Relaxed structures from a DFT study of vanadium on Mo's site beside a vacancy of Te in free-standing monolayer 2H-MoTe2

They can include metastable forms and reference structures, such as a clean host or a free molecule. Learned potentials proposed many of the starting structures, and made any amorphous part.

A slab (Mo35Te71V, net moment 1 μB), relaxed in r2SCAN+rVV10:
107
Lattice="21.2375 0 0 -10.6187 18.3922 0 0 0 20" pbc="T T F"
Te 3.614 2.017 8.109
Te 17.621 2.017 8.108
Te -1.793 5.181 8.111
Te 1.792 5.18 8.112
Te 7.117 2.039 8.209
Te 14.119 2.039 8.209
Te 8.851 5.116 8.232
Te 12.385 5.116 8.232
Te -3.553 8.217 8.205
Te 3.552 8.217 8.205
Te 7.082 8.181 8.233
Te 14.154 8.181 8.233
Te 8.849 11.244 8.237
Te 12.387 11.244 8.237
Te -1.767 11.251 8.227
Te 1.765 11.251 8.227
Te -7.06 14.286 8.213
Te -3.532 14.305 8.23
Te 3.53 14.305 8.23
Te 7.059 14.286 8.213
Te -8.823 17.347 8.158
Te 8.822 17.346 8.159
Te -1.763 17.364 8.227
Te 1.761 17.364 8.227
Te 10.618 2.044 8.277
Te 5.29 5.105 8.319
Te 15.946 5.106 8.319
Te -0.001 8.155 8.319
Te 10.618 8.181 8.282
Te -5.309 11.246 8.282
Te 5.307 11.246 8.282
Te -0.001 14.306 8.274
Te 10.618 14.331 8.321
Te -5.312 17.374 8.302
Te 5.31 17.374 8.302
Te -0.001 2.004 9.326
Mo 7.136 0.034 10.035
Mo 14.1 0.034 10.035
Mo 3.461 0.08 10.013
Mo 17.775 0.08 10.013
Mo 5.322 2.944 10.023
Mo 15.914 2.943 10.023
Mo 8.823 3.086 10.041
Mo 12.413 3.086 10.041
Mo 2.159 3.285 9.967
Mo 19.076 3.286 9.964
Mo 0 5.974 10.013
Mo 10.618 6.102 10.045
Mo -3.434 6.216 10.024
Mo 3.433 6.216 10.025
Mo 7.119 6.159 10.039
Mo 14.117 6.159 10.039
Mo -1.835 9.232 10.036
Mo 1.833 9.232 10.036
Mo 5.308 9.165 10.043
Mo 8.819 9.218 10.048
Mo 12.417 9.218 10.048
Mo 15.928 9.165 10.043
Mo -0.001 12.232 10.043
Mo 10.618 12.224 10.045
Mo -3.503 12.284 10.044
Mo 3.501 12.284 10.044
Mo 7.106 12.283 10.046
Mo 14.13 12.283 10.046
Mo -5.311 15.268 10.039
Mo -1.795 15.344 10.043
Mo 1.794 15.344 10.043
Mo 5.31 15.268 10.039
Mo -8.74 15.371 10.036
Mo 8.739 15.371 10.036
V 10.618 17.93 9.995
Mo -0.001 18.354 10.042
Te 5.273 5.095 11.736
Te 15.963 5.095 11.736
Te -0.001 8.132 11.738
Te 10.618 2.044 11.806
Te 10.618 8.178 11.814
Te -5.307 11.244 11.808
Te 5.305 11.244 11.808
Te -0.001 14.306 11.812
Te 10.618 14.347 11.754
Te -5.329 17.388 11.757
Te 5.328 17.388 11.757
Te 3.546 2.035 11.892
Te 7.097 2.041 11.858
Te 14.139 2.041 11.858
Te 17.692 2.035 11.892
Te -1.77 5.109 11.89
Te 1.769 5.109 11.891
Te 8.845 5.113 11.853
Te 12.391 5.113 11.853
Te -3.543 8.197 11.865
Te 3.541 8.197 11.865
Te 7.077 8.175 11.855
Te 14.159 8.175 11.855
Te -1.766 11.243 11.856
Te 1.764 11.243 11.856
Te 8.849 11.246 11.857
Te 12.387 11.247 11.857
Te -7.064 14.298 11.867
Te -3.536 14.309 11.854
Te 3.534 14.309 11.854
Te 7.063 14.298 11.867
Te -8.851 17.397 11.869
Te -1.769 17.369 11.853
Te 1.768 17.369 11.853
Te 8.85 17.398 11.869

A slab (Mo35Te71V, charge +1), relaxed in r2SCAN+rVV10:
107
Lattice="21.2375 0 0 -10.6187 18.3922 0 0 0 20" pbc="T T F"
Te -8.819 17.31 8.119
Te 8.818 17.31 8.12
Te 3.593 2.07 8.153
Te 7.102 2.057 8.234
Te 14.134 2.057 8.233
Te 17.643 2.07 8.152
Te -1.806 5.143 8.162
Te 1.805 5.143 8.163
Te -3.553 8.195 8.238
Te 3.551 8.195 8.238
Te -1.768 11.239 8.245
Te 1.767 11.239 8.245
Te 8.847 11.238 8.247
Te 12.389 11.238 8.247
Te -7.055 14.277 8.214
Te -3.533 14.305 8.24
Te 3.532 14.305 8.24
Te 7.054 14.277 8.213
Te -1.768 17.375 8.242
Te 1.766 17.375 8.241
Te 10.618 2.054 8.284
Te 5.305 5.119 8.311
Te 8.852 5.123 8.255
Te 12.384 5.123 8.255
Te 15.931 5.119 8.31
Te -0.001 8.141 8.312
Te 7.084 8.182 8.254
Te 10.618 8.183 8.289
Te 14.152 8.182 8.254
Te -5.308 11.239 8.284
Te 5.307 11.239 8.284
Te -0.001 14.306 8.276
Te 10.618 14.314 8.303
Te -5.324 17.385 8.29
Te 5.322 17.385 8.29
Te -0.001 1.948 8.843
V 10.619 18 9.902
Mo 7.109 0.037 10.043
Mo 14.128 0.037 10.043
Mo 3.434 0.091 9.993
Mo 17.802 0.091 9.993
Mo 5.309 3.001 10.045
Mo 15.928 3.001 10.045
Mo 1.978 3.196 9.988
Mo 19.258 3.196 9.988
Mo -0.001 5.978 10.028
Mo 10.618 12.228 10.049
Mo -5.322 15.284 10.038
Mo -1.792 15.345 10.049
Mo 1.791 15.345 10.049
Mo 5.32 15.284 10.037
Mo -8.755 15.368 10.021
Mo 8.753 15.368 10.021
Mo 8.827 3.09 10.059
Mo 12.409 3.09 10.058
Mo 10.618 6.118 10.065
Mo -3.47 6.173 10.054
Mo 3.469 6.173 10.054
Mo 7.109 6.158 10.062
Mo 14.127 6.157 10.062
Mo -1.814 9.207 10.052
Mo 1.813 9.207 10.052
Mo 5.311 9.171 10.061
Mo 8.827 9.216 10.064
Mo 12.409 9.216 10.063
Mo 15.925 9.171 10.06
Mo -0.001 12.235 10.052
Mo -3.514 12.276 10.053
Mo 3.513 12.276 10.053
Mo 7.1 12.28 10.053
Mo 14.136 12.279 10.053
Mo -0.001 18.372 10.053
Te 10.618 2.047 11.83
Te 5.295 5.106 11.796
Te 15.942 5.106 11.796
Te -0.001 8.119 11.777
Te 10.618 8.185 11.842
Te -5.309 11.248 11.828
Te 5.308 11.248 11.829
Te -0.001 14.309 11.823
Te 10.618 14.348 11.758
Te -8.898 17.411 11.814
Te -5.363 17.402 11.761
Te 5.362 17.402 11.761
Te 8.897 17.411 11.814
Te 3.52 2.047 11.864
Te 7.086 2.046 11.864
Te 14.15 2.046 11.863
Te 17.716 2.047 11.864
Te -1.768 5.09 11.88
Te 1.766 5.09 11.881
Te 8.849 5.117 11.871
Te 12.387 5.117 11.871
Te -3.543 8.188 11.872
Te 3.542 8.188 11.872
Te 7.08 8.183 11.872
Te 14.156 8.183 11.872
Te -1.767 11.238 11.86
Te 1.766 11.239 11.86
Te 8.85 11.253 11.866
Te 12.386 11.253 11.866
Te -7.074 14.31 11.862
Te -3.544 14.316 11.853
Te 3.543 14.316 11.853
Te 7.073 14.31 11.862
Te -1.778 17.376 11.855
Te 1.777 17.376 11.855

A slab (Mo35Te71V, charge +1, net moment 4 μB), relaxed in r2SCAN+rVV10:
107
Lattice="21.2375 0 0 -10.6187 18.3922 0 0 0 20" pbc="T T F"
Te -1.79 5.165 8.137
Te 1.793 5.162 8.14
Te -8.767 17.316 8.12
Te 8.77 17.318 8.12
Te 3.55 2.054 8.21
Te 17.688 2.052 8.208
Te 10.62 14.285 8.22
Te -5.27 17.363 8.231
Te 5.272 17.363 8.23
Te 7.088 2.056 8.263
Te 10.62 2.053 8.275
Te 14.151 2.055 8.262
Te 5.305 5.122 8.272
Te 8.85 5.116 8.287
Te 12.39 5.116 8.286
Te 15.935 5.122 8.271
Te -3.55 8.184 8.268
Te 0.001 8.176 8.28
Te 3.552 8.182 8.269
Te 7.085 8.177 8.277
Te 10.62 8.173 8.28
Te 14.155 8.177 8.277
Te -5.302 11.233 8.271
Te -1.767 11.245 8.268
Te 1.771 11.244 8.268
Te 5.305 11.232 8.27
Te 8.847 11.228 8.271
Te 12.393 11.228 8.271
Te -7.065 14.278 8.251
Te -3.531 14.3 8.269
Te 0.002 14.305 8.273
Te 3.534 14.299 8.269
Te 7.068 14.279 8.25
Te -1.76 17.375 8.273
Te 1.762 17.375 8.273
Te 0 2.002 8.383
V 10.621 18.098 9.832
Mo -1.796 3.234 9.946
Mo 1.795 3.229 9.949
Mo 5.295 3.066 10.046
Mo 15.945 3.066 10.045
Mo 0.002 6.044 10.012
Mo -5.312 15.339 10.046
Mo 5.315 15.34 10.045
Mo 8.865 15.331 10.006
Mo 12.376 15.331 10.006
Mo -7.059 18.382 9.997
Mo 7.061 18.382 9.997
Mo 7.074 0.01 10.056
Mo 10.62 0.014 10.072
Mo 14.166 0.009 10.055
Mo 8.848 3.066 10.074
Mo 12.392 3.066 10.074
Mo -3.487 6.118 10.052
Mo 3.491 6.117 10.054
Mo 7.069 6.138 10.075
Mo 10.62 6.138 10.082
Mo 14.171 6.139 10.074
Mo -1.784 9.199 10.06
Mo 1.786 9.197 10.06
Mo 5.315 9.193 10.073
Mo 8.854 9.193 10.077
Mo 12.387 9.193 10.077
Mo 15.924 9.193 10.073
Mo -7.071 12.252 10.063
Mo -3.537 12.258 10.069
Mo 0.002 12.258 10.069
Mo 3.54 12.258 10.069
Mo 7.074 12.252 10.063
Mo 10.62 12.271 10.052
Mo -1.768 15.329 10.068
Mo 1.771 15.329 10.068
Te 3.452 2.048 11.779
Te 17.788 2.048 11.778
Te 5.282 5.105 11.846
Te 15.959 5.105 11.844
Te 0.001 8.13 11.811
Te -7.101 14.325 11.829
Te 7.104 14.326 11.829
Te 10.62 14.335 11.825
Te -8.896 17.436 11.768
Te -5.323 17.383 11.838
Te 5.325 17.383 11.838
Te 8.899 17.437 11.768
Te 7.058 2.05 11.856
Te 10.62 2.049 11.874
Te 14.183 2.05 11.856
Te -1.725 5.083 11.879
Te 1.728 5.082 11.879
Te 8.843 5.111 11.87
Te 12.398 5.111 11.87
Te -3.533 8.164 11.857
Te 3.536 8.163 11.857
Te 7.08 8.177 11.876
Te 10.62 8.178 11.88
Te 14.16 8.177 11.876
Te -5.308 11.242 11.868
Te -1.767 11.236 11.865
Te 1.771 11.235 11.865
Te 5.311 11.242 11.868
Te 12.386 11.25 11.86
Te 8.854 11.25 11.86
Te -3.55 14.312 11.854
Te 0.002 14.306 11.864
Te 3.554 14.312 11.854
Te -1.776 17.379 11.859
Te 1.779 17.379 11.859

A slab (Mo35Te71V, charge +1, net moment 6 μB), relaxed in r2SCAN+rVV10:
107
Lattice="21.2375 0 0 -10.6187 18.3922 0 0 0 20" pbc="T T F"
Te -1.783 5.2 8.124
Te 1.787 5.2 8.123
Te 3.606 2.016 8.155
Te 17.635 2.017 8.155
Te -7.053 14.274 8.247
Te 7.057 14.275 8.247
Te 10.621 14.297 8.24
Te -8.767 17.316 8.176
Te 8.771 17.316 8.176
Te -5.257 17.352 8.242
Te 5.261 17.352 8.242
Te 7.105 2.045 8.258
Te 10.621 2.047 8.274
Te 14.137 2.045 8.258
Te 5.312 5.118 8.266
Te 8.856 5.114 8.275
Te 12.386 5.114 8.275
Te 15.929 5.118 8.266
Te -3.551 8.198 8.26
Te 0.002 8.199 8.272
Te 3.555 8.198 8.26
Te 7.086 8.179 8.272
Te 10.621 8.176 8.286
Te 14.156 8.179 8.272
Te -5.305 11.238 8.281
Te 5.309 11.239 8.28
Te 8.851 11.236 8.281
Te 12.391 11.236 8.281
Te -1.766 11.25 8.267
Te 1.77 11.25 8.267
Te -3.526 14.297 8.274
Te 0.002 14.305 8.278
Te 3.53 14.297 8.274
Te -1.752 17.367 8.266
Te 1.756 17.367 8.266
Te 0.002 2.05 8.415
Mo 1.935 3.217 9.899
Mo 19.307 3.217 9.899
V 10.621 18.196 9.867
Mo 3.586 0.001 10.011
Mo 17.655 0.002 10.011
Mo 5.297 3.044 10.031
Mo 15.944 3.044 10.032
Mo -3.494 6.133 10.034
Mo 0.002 6.09 10.011
Mo 3.498 6.133 10.034
Mo -8.827 15.297 10.028
Mo 8.831 15.296 10.028
Mo 7.097 0 10.055
Mo 10.621 0.003 10.071
Mo 14.144 0 10.055
Mo 8.852 3.069 10.069
Mo 12.389 3.069 10.069
Mo 7.082 6.137 10.066
Mo 10.621 6.132 10.077
Mo 14.16 6.137 10.066
Mo -1.784 9.209 10.059
Mo 1.788 9.209 10.059
Mo 5.319 9.193 10.073
Mo 8.846 9.196 10.079
Mo 12.396 9.196 10.079
Mo 15.923 9.193 10.073
Mo -7.076 12.265 10.072
Mo -3.53 12.257 10.074
Mo 0.002 12.259 10.073
Mo 3.534 12.257 10.074
Mo 7.08 12.265 10.072
Mo 10.621 12.281 10.065
Mo -5.309 15.325 10.056
Mo -1.766 15.331 10.072
Mo 1.77 15.331 10.072
Mo 5.313 15.325 10.056
Te 3.48 2.041 11.808
Te 7.064 2.048 11.848
Te 14.177 2.048 11.849
Te 17.761 2.041 11.809
Te -1.734 5.068 11.843
Te 1.738 5.068 11.843
Te 5.28 5.098 11.821
Te 15.961 5.098 11.822
Te 0.002 8.148 11.816
Te 10.621 14.34 11.842
Te -8.873 17.428 11.766
Te -5.3 17.377 11.84
Te 5.304 17.377 11.84
Te 8.877 17.428 11.765
Te 10.621 2.048 11.869
Te 8.844 5.109 11.869
Te 12.397 5.109 11.869
Te -3.532 8.159 11.855
Te 3.536 8.159 11.854
Te 7.078 8.169 11.876
Te 10.621 8.175 11.874
Te 14.164 8.169 11.877
Te -5.306 11.239 11.869
Te -1.765 11.235 11.873
Te 1.769 11.235 11.873
Te 5.31 11.239 11.869
Te 8.855 11.248 11.867
Te 12.387 11.248 11.867
Te -7.08 14.315 11.86
Te -3.541 14.308 11.862
Te 0.002 14.306 11.868
Te 3.545 14.308 11.862
Te 7.084 14.315 11.861
Te -1.767 17.376 11.868
Te 1.771 17.376 11.868

A slab (Mo35Te71V, charge +1, net moment 4 μB), relaxed in r2SCAN+rVV10:
107
Lattice="21.2375 0 0 -10.6187 18.3922 0 0 0 20" pbc="T T F"
Te 3.58 2.02 8.105
Te 17.654 2.02 8.105
Te -1.768 5.146 8.095
Te 1.766 5.145 8.095
Te -8.825 17.371 8.139
Te 8.824 17.371 8.14
Te 7.104 2.046 8.189
Te 10.618 2.046 8.208
Te 14.131 2.046 8.188
Te 8.85 5.117 8.2
Te 12.385 5.117 8.2
Te -3.551 8.198 8.187
Te 3.549 8.198 8.187
Te 7.082 8.181 8.195
Te 10.618 8.179 8.208
Te 14.153 8.181 8.195
Te -5.306 11.242 8.211
Te -1.768 11.247 8.194
Te 1.767 11.247 8.194
Te 5.304 11.242 8.211
Te 8.848 11.239 8.202
Te 12.388 11.239 8.202
Te -7.073 14.29 8.191
Te -3.538 14.306 8.2
Te -0.001 14.306 8.214
Te 3.536 14.306 8.2
Te 7.071 14.291 8.191
Te 10.618 14.316 8.231
Te -5.309 17.376 8.239
Te -1.766 17.37 8.198
Te 1.764 17.37 8.198
Te 5.307 17.376 8.239
Te 5.29 5.107 8.258
Te 15.945 5.107 8.258
Te -0.001 8.151 8.268
Mo 7.105 0.022 10.001
Mo 14.131 0.022 10.001
Mo 3.512 0.061 9.999
Mo 17.723 0.061 9.999
Te -0.002 1.991 9.995
Mo 5.316 2.991 10
Mo 15.919 2.992 10
Mo 8.849 3.073 10.001
Mo 12.387 3.073 10.001
Mo 2.203 3.328 10
Mo 19.031 3.328 10
Mo -0.001 6.002 9.999
Mo 10.618 6.133 10.001
Mo -3.458 6.176 10
Mo 3.456 6.176 10
Mo 7.093 6.15 10.001
Mo 14.143 6.151 10.001
Mo -1.813 9.218 10.001
Mo 1.812 9.218 10
Mo 5.314 9.19 10.001
Mo 8.844 9.199 10.001
Mo 12.392 9.199 10.001
Mo 15.921 9.19 10.001
Mo -3.526 12.268 10.001
Mo -0.001 12.25 10.001
Mo 3.525 12.267 10.001
Mo 7.079 12.261 10.001
Mo 10.618 12.253 10.001
Mo 14.157 12.261 10.001
Mo -8.806 15.336 10
Mo -5.316 15.302 10.001
Mo -1.778 15.334 10.001
Mo 1.777 15.334 10.001
Mo 5.315 15.303 10.001
Mo 8.804 15.336 10
V 10.619 17.833 9.999
Mo -0.001 18.387 10.001
Te 5.29 5.107 11.743
Te 15.946 5.107 11.743
Te -0.001 8.15 11.732
Te 7.104 2.046 11.813
Te 10.618 2.046 11.794
Te 14.131 2.046 11.813
Te 8.85 5.117 11.802
Te 12.385 5.117 11.802
Te -3.55 8.198 11.815
Te 3.548 8.197 11.815
Te 7.082 8.181 11.807
Te 10.618 8.179 11.795
Te 14.153 8.181 11.807
Te -5.306 11.242 11.79
Te -1.768 11.246 11.808
Te 1.767 11.246 11.808
Te 5.304 11.242 11.791
Te 8.848 11.239 11.8
Te 12.388 11.239 11.8
Te -7.073 14.291 11.81
Te -3.538 14.306 11.802
Te -0.001 14.306 11.788
Te 3.536 14.306 11.802
Te 7.072 14.291 11.811
Te 10.618 14.317 11.77
Te -5.31 17.376 11.761
Te -1.766 17.37 11.804
Te 1.765 17.37 11.803
Te 5.308 17.376 11.761
Te 3.579 2.02 11.895
Te 17.656 2.02 11.895
Te -1.768 5.145 11.905
Te 1.766 5.145 11.905
Te -8.826 17.372 11.859
Te 8.825 17.373 11.858

A slab (Mo35Te71V, charge +1, net moment 2 μB), relaxed in HSE06:
107
Lattice="21.0747 0 0 -10.5374 18.2512 0 0 0 20" pbc="T T F"
Te -1.769 5.134 8.132
Te -8.751 17.194 8.14
Te 3.537 2.045 8.205
Te 7.04 2.038 8.25
Te 14.036 2.032 8.248
Te 17.537 2.021 8.189
Te 1.79 5.116 8.174
Te 5.244 17.224 8.248
Te 8.753 17.182 8.175
Te 10.536 2.034 8.277
Te 5.271 5.082 8.286
Te 8.785 5.079 8.277
Te 12.296 5.076 8.276
Te 15.815 5.077 8.278
Te -3.521 8.125 8.267
Te 0.004 8.113 8.294
Te 3.525 8.126 8.266
Te 7.032 8.116 8.278
Te 10.54 8.11 8.289
Te 14.047 8.114 8.274
Te 5.265 11.145 8.286
Te 8.781 11.142 8.282
Te 12.295 11.141 8.28
Te -5.269 11.151 8.288
Te -1.759 11.16 8.269
Te 1.755 11.158 8.272
Te -7.027 14.179 8.267
Te -3.516 14.194 8.27
Te -0.005 14.194 8.281
Te 3.507 14.188 8.271
Te 7.014 14.166 8.262
Te 10.54 14.169 8.258
Te -5.26 17.239 8.263
Te -1.755 17.238 8.264
Te 1.747 17.236 8.264
Te 0.008 2.017 8.369
Mo -1.82 3.19 9.923
V 10.561 18.06 9.907
Mo 3.469 0.022 9.997
Mo 7.03 0.021 10.047
Mo 14.047 0.011 10.043
Mo 5.271 3.024 10.04
Mo 15.815 3.018 10.03
Mo 1.806 3.16 9.95
Mo -0.001 5.992 10.016
Mo -3.451 6.076 10.041
Mo 5.272 15.209 10.05
Mo 8.786 15.192 10.034
Mo 12.276 15.22 10.034
Mo 7.031 18.247 10.002
Mo 10.535 -0.001 10.058
Mo 8.772 3.049 10.061
Mo 12.305 3.043 10.059
Mo 3.471 6.094 10.055
Mo 7.032 6.096 10.067
Mo 10.541 6.078 10.071
Mo 14.056 6.093 10.062
Mo -1.777 9.134 10.057
Mo 1.782 9.132 10.06
Mo 5.273 9.113 10.072
Mo 8.781 9.123 10.076
Mo 12.3 9.121 10.075
Mo 15.801 9.112 10.069
Mo -3.507 12.173 10.067
Mo -0.004 12.158 10.065
Mo 3.506 12.169 10.068
Mo 7.024 12.159 10.069
Mo 10.54 12.162 10.066
Mo 14.041 12.165 10.068
Mo -5.28 15.209 10.051
Mo -1.769 15.217 10.061
Mo 1.76 15.214 10.06
Te 7.017 2.032 11.848
Te 10.539 2.031 11.843
Te 14.068 2.029 11.84
Te 17.639 2.037 11.785
Te 3.452 2.05 11.79
Te 1.727 5.045 11.85
Te 5.254 5.064 11.822
Te 15.839 5.056 11.813
Te -3.505 8.094 11.847
Te 0.001 8.069 11.797
Te -7.044 14.212 11.839
Te -0.004 14.2 11.843
Te 3.517 14.203 11.849
Te 7.032 14.2 11.843
Te 10.539 14.205 11.837
Te -1.766 17.246 11.846
Te 1.761 17.245 11.843
Te -8.822 17.305 11.811
Te -5.301 17.268 11.803
Te 5.278 17.252 11.816
Te 8.807 17.283 11.775
Te -1.714 5.03 11.861
Te 8.781 5.069 11.858
Te 12.306 5.066 11.854
Te 3.51 8.107 11.859
Te 7.027 8.11 11.868
Te 10.541 8.106 11.861
Te 14.054 8.105 11.867
Te -5.268 11.153 11.851
Te -1.758 11.15 11.859
Te 1.753 11.151 11.858
Te 5.265 11.151 11.855
Te 8.783 11.153 11.861
Te 12.293 11.151 11.862
Te -3.525 14.206 11.851

A slab (Mo35Te71V, charge +1, net moment 4 μB), relaxed in HSE06:
107
Lattice="21.0747 0 0 -10.5374 18.2512 0 0 0 20" pbc="T T F"
Te 3.563 2 8.117
Te 17.512 2 8.116
Te -1.755 5.102 8.096
Te 1.756 5.101 8.097
Te -8.747 17.234 8.141
Te 8.748 17.234 8.14
Te 7.056 2.023 8.186
Te 10.538 2.026 8.215
Te 14.019 2.023 8.185
Te 8.783 5.073 8.197
Te 12.292 5.073 8.197
Te -3.52 8.134 8.182
Te 3.521 8.133 8.183
Te 7.03 8.114 8.191
Te 10.538 8.113 8.216
Te 14.045 8.114 8.191
Te -5.263 11.15 8.221
Te 5.264 11.149 8.221
Te -1.753 11.156 8.19
Te 1.754 11.156 8.191
Te 8.781 11.152 8.199
Te 12.294 11.152 8.199
Te -7.012 14.176 8.189
Te -3.508 14.191 8.198
Te 0 14.19 8.221
Te 3.509 14.191 8.198
Te 7.013 14.176 8.188
Te 10.538 14.21 8.249
Te -5.263 17.236 8.247
Te -1.75 17.232 8.197
Te 1.751 17.232 8.197
Te 5.264 17.236 8.246
Te 5.248 5.066 8.272
Te 15.827 5.067 8.27
Te 0.001 8.077 8.286
Mo 7.058 0.018 9.997
Mo 14.017 0.018 9.996
Mo 3.492 0.056 10.001
Mo 17.583 0.056 10
Te 0 1.975 10.009
Mo 5.291 2.959 9.999
Mo 8.776 3.048 9.995
Mo 12.299 3.048 9.994
Mo 15.784 2.959 9.997
Mo 2.189 3.307 10.003
Mo 18.886 3.307 10.002
Mo 0 5.929 9.999
Mo -3.419 6.137 9.997
Mo 3.419 6.137 9.998
Mo 7.048 6.105 9.995
Mo 10.538 6.072 9.993
Mo 14.028 6.106 9.994
Mo 5.275 9.103 9.995
Mo 8.769 9.13 9.993
Mo 12.307 9.13 9.993
Mo 15.801 9.103 9.994
Mo -1.809 9.15 9.996
Mo 1.81 9.15 9.996
Mo 0.001 12.143 9.995
Mo 10.538 12.15 9.996
Mo -3.489 12.173 9.995
Mo 3.49 12.173 9.995
Mo 7.031 12.167 9.995
Mo 14.044 12.167 9.995
Mo -8.718 15.215 10
Mo -5.271 15.174 9.997
Mo -1.768 15.215 9.995
Mo 1.769 15.214 9.995
Mo 5.272 15.174 9.997
Mo 8.719 15.214 10
V 10.538 17.657 10.004
Mo 0 18.235 9.995
Te 5.251 5.069 11.723
Te 15.825 5.069 11.722
Te 0 8.08 11.709
Te 10.538 14.206 11.748
Te 5.26 17.235 11.749
Te 7.059 2.023 11.808
Te 10.538 2.026 11.774
Te 14.016 2.023 11.807
Te 8.785 5.074 11.791
Te 12.291 5.074 11.79
Te -3.521 8.136 11.809
Te 3.522 8.136 11.81
Te 7.031 8.115 11.797
Te 10.538 8.112 11.77
Te 14.044 8.114 11.797
Te -5.263 11.149 11.768
Te 5.264 11.149 11.769
Te 8.781 11.15 11.79
Te 12.294 11.149 11.79
Te -1.753 11.157 11.799
Te 1.754 11.157 11.8
Te -7.01 14.173 11.806
Te -3.506 14.19 11.793
Te 0.001 14.19 11.769
Te 3.507 14.19 11.793
Te 7.011 14.173 11.806
Te -5.26 17.235 11.75
Te -1.748 17.231 11.794
Te 1.749 17.231 11.793
Te 3.567 2.001 11.885
Te 17.508 2.001 11.884
Te -1.757 5.105 11.903
Te 1.757 5.105 11.904
Te -8.744 17.232 11.864
Te 8.744 17.232 11.863

A slab (Mo35Te71V, charge +1, net moment 4 μB), relaxed in HSE06:
107
Lattice="21.0747 0 0 -10.5374 18.2512 0 0 0 20" pbc="T T F"
Te -1.778 5.127 8.145
Te 1.778 5.127 8.145
Te -8.68 17.181 8.127
Te 8.68 17.181 8.127
Te 3.537 2.022 8.222
Te 17.538 2.022 8.223
Te 10.537 14.18 8.22
Te -5.214 17.22 8.225
Te 5.214 17.22 8.225
Te 7.039 2.035 8.259
Te 10.537 2.036 8.269
Te 14.035 2.035 8.26
Te 5.264 5.085 8.268
Te 8.78 5.079 8.282
Te 12.294 5.079 8.282
Te 15.81 5.085 8.268
Te -3.523 8.121 8.273
Te 0 8.114 8.287
Te 3.523 8.121 8.273
Te 7.03 8.118 8.276
Te 10.537 8.112 8.277
Te 14.045 8.118 8.276
Te -5.262 11.145 8.273
Te 5.262 11.145 8.273
Te 8.778 11.145 8.275
Te 12.296 11.145 8.276
Te -1.755 11.156 8.273
Te 1.755 11.156 8.273
Te -7.011 14.171 8.264
Te -3.503 14.186 8.274
Te 0 14.191 8.274
Te 3.503 14.186 8.274
Te 7.011 14.171 8.264
Te -1.744 17.237 8.273
Te 1.744 17.237 8.273
Te 0 1.991 8.38
V 10.539 17.918 9.84
Mo -1.79 3.208 9.944
Mo 1.79 3.208 9.944
Mo 7.021 0.003 10.049
Mo 14.053 0.003 10.049
Mo 5.27 3.049 10.036
Mo 15.804 3.049 10.036
Mo 0 6.005 10.017
Mo -3.467 6.072 10.049
Mo 3.467 6.071 10.049
Mo 10.536 12.187 10.05
Mo -5.263 15.228 10.045
Mo 5.263 15.228 10.045
Mo 8.808 15.208 10.009
Mo 12.267 15.208 10.009
Mo -6.969 18.221 10.002
Mo 6.969 18.221 10.002
Mo 10.537 0.014 10.063
Mo 8.782 3.041 10.062
Mo 12.292 3.041 10.062
Mo 7.013 6.094 10.064
Mo 10.537 6.092 10.07
Mo 14.061 6.094 10.064
Mo -1.771 9.127 10.059
Mo 1.771 9.127 10.059
Mo 5.275 9.123 10.068
Mo 8.786 9.123 10.069
Mo 12.287 9.123 10.069
Mo 15.8 9.123 10.068
Mo -7.015 12.155 10.06
Mo -3.513 12.161 10.066
Mo 0 12.164 10.066
Mo 3.513 12.161 10.066
Mo 7.015 12.154 10.06
Mo -1.753 15.208 10.063
Mo 1.752 15.207 10.063
Te 3.454 2.03 11.765
Te 7.012 2.033 11.839
Te 14.062 2.033 11.839
Te 17.621 2.03 11.765
Te 5.246 5.067 11.832
Te 15.829 5.067 11.832
Te -3.51 8.1 11.846
Te 0 8.071 11.806
Te 3.51 8.099 11.846
Te 8.785 11.162 11.847
Te 12.288 11.162 11.847
Te -7.045 14.214 11.816
Te -3.52 14.199 11.844
Te 3.519 14.199 11.845
Te 7.045 14.214 11.816
Te 10.537 14.225 11.828
Te -5.259 17.242 11.842
Te -1.758 17.244 11.844
Te 1.758 17.244 11.844
Te 5.259 17.242 11.842
Te -8.805 17.296 11.767
Te 8.806 17.297 11.766
Te 10.537 2.035 11.857
Te -1.72 5.045 11.873
Te 1.72 5.045 11.873
Te 8.774 5.072 11.85
Te 12.3 5.072 11.85
Te 7.027 8.114 11.861
Te 10.537 8.113 11.865
Te 14.047 8.114 11.861
Te -1.756 11.148 11.855
Te 1.756 11.148 11.855
Te -5.268 11.153 11.859
Te 5.268 11.153 11.86
Te 0 14.194 11.855
